Relaxed structures: Fm-3m Pt(111) on P42/m La2Pd2O5(110)

8 cells of Pt(111) on 1 of La2Pd2O5(110), with [10-1] along [001]; the film is strained by +0.8% and −2.0% in the plane and +1.0% along its normal. The learned potential PET-MAD placed the film on the substrate, for up to three pairs of terminations. DFT then relaxed up to 6 Å on each side of the interface, with the rest of the substrate held and the rest of the film rigid, and the same atoms of each slab alone.

The interface (La20O50Pd20Pt48), relaxed in r2SCAN+rVV10:
138
Lattice="5.6108 0 0 0 9.4439 0 0 0 50.4" pbc="T T F"
O 1.453 3.623 7.158
O 4.158 3.625 7.159
La 5.61 8.304 7.313
Pd 2.804 5.053 7.552
O 1.409 6.567 7.937
O 4.201 6.567 7.934
La 2.806 1.966 8.187
Pd 0 3.375 8.49
O 1.38 9.398 8.687
O 4.235 9.397 8.695
Pd 5.609 6.077 9.337
La 2.805 7.661 9.648
O 1.378 2.851 9.94
O 4.235 2.854 9.94
Pd 2.804 4.278 10.319
La 0.001 0.751 10.609
O 1.435 5.715 10.758
O 4.174 5.717 10.757
O 1.434 8.496 11.728
O 4.178 8.498 11.729
La -0.001 3.983 11.876
Pd 2.805 0.453 12.255
O 1.36 1.863 12.639
O 4.251 1.863 12.639
La 2.805 6.471 12.865
Pd 0 8.094 13.152
O 1.403 4.722 13.605
O 4.208 4.722 13.605
Pd 0 1.349 14.058
La 2.805 2.973 14.345
O 1.36 7.581 14.571
O 4.251 7.581 14.571
Pd 2.805 8.991 14.955
La 0 5.462 15.354
O 1.445 0.966 15.468
O 4.165 0.966 15.468
O 1.445 3.756 16.464
O 4.165 3.756 16.464
La 0 8.704 16.578
Pd 2.805 5.175 16.977
O 1.36 6.585 17.361
O 4.251 6.585 17.361
La 2.805 1.748 17.587
Pd 0 3.372 17.874
O 1.403 0 18.327
O 4.208 0 18.327
Pd 0 6.072 18.78
La 2.805 7.695 19.067
O 1.36 2.859 19.293
O 4.251 2.859 19.293
Pd 2.805 4.269 19.676
La 0 0.74 20.075
O 1.445 5.688 20.19
O 4.165 5.688 20.19
O 1.445 8.478 21.186
O 4.165 8.478 21.186
La 0 3.982 21.3
Pd 2.805 0.453 21.699
O 1.36 1.863 22.083
O 4.251 1.863 22.083
La 2.805 6.471 22.309
Pd 0 8.094 22.596
O 1.403 4.722 23.049
O 4.208 4.722 23.049
Pd 0 1.349 23.502
La 2.805 2.973 23.789
O 1.36 7.581 24.015
O 4.251 7.581 24.015
Pd 2.805 8.991 24.398
La 5.61 5.48 24.79
O 1.43 0.945 24.914
O 4.18 0.946 24.913
O 1.454 3.789 25.864
O 4.151 3.791 25.864
La 5.608 8.661 26.106
Pd 2.802 5.188 26.447
O 1.365 6.581 26.89
O 4.239 6.582 26.889
La 2.802 1.703 26.958
Pd 5.607 3.424 27.238
O 1.404 9.43 27.846
O 4.2 9.429 27.846
Pd 5.606 6.032 28.313
O 1.417 2.883 28.566
O 4.186 2.884 28.566
La 2.802 7.651 28.65
Pd 2.801 4.242 29.137
La 5.606 1.147 29.338
O 1.479 5.695 29.625
O 4.121 5.695 29.625
Pt 1.369 5.807 31.672
Pt 4.227 5.808 31.672
Pt 2.796 8.192 31.73
Pt 5.602 8.204 31.73
Pt 2.797 3.413 31.79
Pt 1.43 1.061 31.913
Pt 4.162 1.061 31.911
Pt 5.602 3.402 31.877
Pt 2.795 6.575 33.995
Pt 5.6 6.558 34.019
Pt 1.398 4.234 34.084
Pt 4.192 4.234 34.084
Pt 1.39 8.909 34.138
Pt 4.199 8.909 34.138
Pt 5.6 1.85 34.184
Pt 2.795 1.887 34.192
Pt 2.794 5.008 36.35
Pt 2.794 0.275 36.397
Pt 5.599 0.274 36.404
Pt 1.389 2.663 36.413
Pt 4.199 2.663 36.413
Pt 5.599 5.008 36.362
Pt 1.393 7.338 36.361
Pt 4.195 7.338 36.361
Pt 1.392 1.065 38.645
Pt 4.197 1.065 38.645
Pt 2.794 3.426 38.645
Pt 5.6 3.426 38.645
Pt 1.392 5.787 38.645
Pt 4.197 5.787 38.645
Pt 2.794 8.148 38.645
Pt 5.6 8.148 38.645
Pt 2.797 1.844 40.916
Pt 5.603 1.844 40.916
Pt 1.395 4.205 40.916
Pt 4.2 4.205 40.916
Pt 2.797 6.566 40.916
Pt 5.603 6.566 40.916
Pt 1.395 8.927 40.916
Pt 4.2 8.927 40.916
Pt 2.799 0.268 43.226
Pt 5.604 0.268 43.226
Pt 1.396 2.628 43.226
Pt 4.202 2.628 43.226
Pt 2.799 4.989 43.226
Pt 5.604 4.989 43.226
Pt 1.396 7.35 43.226
Pt 4.202 7.35 43.226

The strained slab of Fm-3m Pt(111) alone (Pt48), relaxed in r2SCAN+rVV10:
48
Lattice="5.6108 0 0 0 9.4439 0 0 0 25.6" pbc="T T F"
Pt 1.386 1.062 7.124
Pt 4.191 1.062 7.124
Pt 2.789 3.423 7.124
Pt 5.594 3.423 7.124
Pt 1.386 5.784 7.123
Pt 4.191 5.784 7.123
Pt 2.789 8.145 7.123
Pt 5.594 8.145 7.123
Pt 2.793 1.829 9.414
Pt 5.598 1.828 9.415
Pt 1.39 4.189 9.414
Pt 4.196 4.19 9.414
Pt 2.793 6.55 9.414
Pt 5.598 6.55 9.414
Pt 1.39 8.911 9.414
Pt 4.195 8.911 9.414
Pt 2.797 0.239 11.675
Pt 5.602 0.239 11.675
Pt 1.394 2.6 11.675
Pt 4.2 2.6 11.675
Pt 2.797 4.961 11.674
Pt 5.602 4.961 11.674
Pt 1.394 7.322 11.674
Pt 4.2 7.322 11.674
Pt 1.398 1.009 13.933
Pt 4.203 1.009 13.933
Pt 2.801 3.37 13.933
Pt 5.606 3.37 13.933
Pt 1.398 5.731 13.933
Pt 4.203 5.731 13.933
Pt 2.801 8.092 13.933
Pt 5.606 8.092 13.933
Pt 2.804 1.788 16.204
Pt 5.609 1.788 16.204
Pt 1.401 4.149 16.204
Pt 4.206 4.149 16.204
Pt 2.804 6.51 16.204
Pt 5.609 6.51 16.204
Pt 1.401 8.871 16.204
Pt 4.206 8.871 16.204
Pt 0 0.211 18.514
Pt 2.805 0.211 18.514
Pt 1.402 2.572 18.514
Pt 4.208 2.572 18.514
Pt 0 4.933 18.514
Pt 2.805 4.933 18.514
Pt 1.402 7.294 18.514
Pt 4.208 7.294 18.514

The interface (La20O50Pd20Pt48), relaxed in r2SCAN+rVV10:
138
Lattice="5.6108 0 0 0 9.4439 0 0 0 51.2" pbc="T T F"
La 5.61 5.403 6.704
O 1.379 3.662 7.315
O 4.235 3.664 7.314
Pd 2.806 5.02 7.808
O 1.386 6.418 8.212
O 4.229 6.42 8.209
La 2.805 1.714 8.546
Pd 0 3.331 8.8
O 1.459 0.063 9.223
O 4.153 0.066 9.229
Pd 5.61 6.051 9.691
La 2.808 7.794 9.86
O 1.374 2.885 10.206
O 4.239 2.888 10.206
Pd 2.805 4.304 10.573
La 0.002 0.679 10.871
O 1.433 5.707 11.074
O 4.176 5.708 11.074
O 1.452 8.47 12.071
O 4.162 8.474 12.072
La 5.61 3.951 12.195
Pd 2.805 0.453 12.573
O 1.36 1.863 12.956
O 4.251 1.863 12.956
La 2.805 6.471 13.182
Pd 0 8.094 13.469
O 1.403 4.722 13.922
O 4.208 4.722 13.922
Pd 0 1.349 14.375
La 2.805 2.973 14.662
O 1.36 7.581 14.888
O 4.251 7.581 14.888
Pd 2.805 8.991 15.272
La 0 5.462 15.671
O 1.445 0.966 15.785
O 4.165 0.966 15.785
O 1.445 3.756 16.781
O 4.165 3.756 16.781
La 0 8.704 16.896
Pd 2.805 5.175 17.295
O 1.36 6.585 17.678
O 4.251 6.585 17.678
La 2.805 1.748 17.904
Pd 0 3.372 18.191
O 1.403 0 18.644
O 4.208 0 18.644
Pd 0 6.072 19.097
La 2.805 7.695 19.384
O 1.36 2.859 19.61
O 4.251 2.859 19.61
Pd 2.805 4.269 19.994
La 0 0.74 20.393
O 1.445 5.688 20.507
O 4.165 5.688 20.507
O 1.445 8.478 21.503
O 4.165 8.478 21.503
La 0 3.982 21.618
Pd 2.805 0.453 22.017
O 1.36 1.863 22.4
O 4.251 1.863 22.4
La 2.805 6.471 22.626
Pd 0 8.094 22.913
O 1.403 4.722 23.366
O 4.208 4.722 23.366
Pd 0 1.349 23.819
La 2.805 2.973 24.106
O 1.36 7.581 24.332
O 4.251 7.581 24.332
Pd 2.805 8.991 24.716
La 5.609 5.519 25.088
O 1.442 0.959 25.22
O 4.166 0.961 25.219
O 1.445 3.776 26.154
O 4.151 3.78 26.151
La 5.604 8.732 26.478
Pd 2.797 5.176 26.706
O 1.384 6.585 27.112
O 4.206 6.587 27.107
La 2.797 1.607 27.428
Pd 5.601 3.42 27.499
O 1.454 9.343 28.106
O 4.139 9.341 28.104
Pd 5.597 6.084 28.483
O 1.395 3.007 28.907
O 4.193 3.01 28.906
La 2.796 7.719 28.905
Pd 2.791 4.411 29.36
O 1.364 5.714 29.903
O 4.217 5.711 29.903
La 5.603 3.822 30.564
Pt 2.389 9.101 33.039
Pt 1.002 2.002 33.109
Pt 3.788 2.002 33.085
Pt 2.4 4.367 33.081
Pt 0.996 6.745 33.069
Pt 3.781 6.745 33.064
Pt 5.196 9.101 33.076
Pt 5.175 4.404 33.3
Pt 0.988 0.41 35.397
Pt 3.791 0.42 35.387
Pt 2.393 2.794 35.407
Pt 1.011 5.165 35.441
Pt 2.392 7.531 35.378
Pt 5.197 7.502 35.385
Pt 5.195 2.759 35.45
Pt 3.767 5.176 35.457
Pt 2.392 1.207 37.662
Pt 5.197 1.203 37.68
Pt 0.991 3.573 37.688
Pt 3.792 3.572 37.689
Pt 2.39 5.945 37.686
Pt 5.199 5.942 37.687
Pt 0.991 8.293 37.669
Pt 3.795 8.293 37.662
Pt 0.991 1.997 39.935
Pt 3.796 1.997 39.935
Pt 2.394 4.358 39.935
Pt 5.199 4.358 39.935
Pt 0.991 6.719 39.935
Pt 3.796 6.719 39.935
Pt 2.394 9.08 39.935
Pt 5.199 9.08 39.935
Pt 0.994 0.415 42.206
Pt 3.799 0.415 42.206
Pt 2.396 2.776 42.206
Pt 5.202 2.776 42.206
Pt 0.994 5.137 42.206
Pt 3.799 5.137 42.206
Pt 2.396 7.498 42.206
Pt 5.202 7.498 42.206
Pt 2.398 1.199 44.516
Pt 5.203 1.199 44.516
Pt 0.995 3.56 44.516
Pt 3.801 3.56 44.516
Pt 2.398 5.921 44.516
Pt 5.203 5.921 44.516
Pt 0.995 8.282 44.516
Pt 3.801 8.282 44.516
